Trigonal CaZn5As4 from first principles

This crystal was derived from CaMg5As4 (P-3m1; itself a constructed crystal) by replacing Mg by Zn.

The geometry is from r2SCAN (our DFT code, 500 eV cutoff) under symmetry constraints. Single-point runs followed with MVS (VASP). Values from PBEsol (our DFT code) and the machine-learned potential PET-MAD-S 1.6 follow a separate relaxation.

Computing times, on virtual CPUs of a shared AMD EPYC server
Method | k-points | One run
r2SCAN (our DFT code) | 9×9×3 | 56 s on 1 CPU
r2SCAN (VASP) | 9×9×3 | not given
PBEsol (our DFT code) | 9×9×3 | 38 s on 1 CPU
MVS (VASP) | 9×9×3 | not given
LAK (VASP) | 9×9×3 | not given
HSE06 (our DFT code) | 9×9×3 | 49 s on 8 CPUs
PET-MAD-S 1.6 | n/a | under 1 s on 1 CPU
One run is the wall time to compute the 10-atom cell from scratch, at fixed geometry with those k-points, plus any analysis of its bands, orbitals and charges, which differs between methods.

A machine-learned potential finds that this structure, once disturbed, distorts and gains at least 40 meV per atom. MVS is the meta-GGA “made very simple”, a forerunner of SCAN. The density of states is a broadened average over interpolated bands, and can be 20% or more from the value at the Fermi level itself.

Property | Method and value
Band gap (eV) | r2SCAN gives 0.00, PBEsol gives 0.00, MVS gives 0.22
Formation energy (eV/atom) | r2SCAN gives −0.449, PBEsol gives −0.330, PET-MAD-S 1.6 gives −0.447
Volume per atom (Å³) | r2SCAN gives 19.58, PBEsol gives 19.12, PET-MAD-S 1.6 gives 19.57
Density of states at E_F (states/eV per atom) | r2SCAN gives 0.11, PBEsol gives 0.16
Highest phonon at Γ (cm⁻¹) | PBEsol gives 213, PET-MAD-S 1.6 gives 219

It has no band gap in r2SCAN, and the states at the Fermi level are mainly As p and Zn s.

At 0 K, PBEsol finds almost no stiffness against one strain.

data_CaZn5As4
_symmetry_space_group_name_H-M 'P-3m1'
_symmetry_Int_Tables_number 164
_cell_length_a 4.073
_cell_length_b 4.073
_cell_length_c 13.628
_cell_angle_alpha 90
_cell_angle_beta 90
_cell_angle_gamma 120
loop_
_atom_site_label
_atom_site_fract_x
_atom_site_fract_y
_atom_site_fract_z
Zn1 0 0 0.5
Zn2 0.3333 0.6667 0.1969
Zn3 0.6667 0.3333 0.323
Ca1 0 0 0
As1 0.3333 0.6667 0.389
As2 0.6667 0.3333 0.1342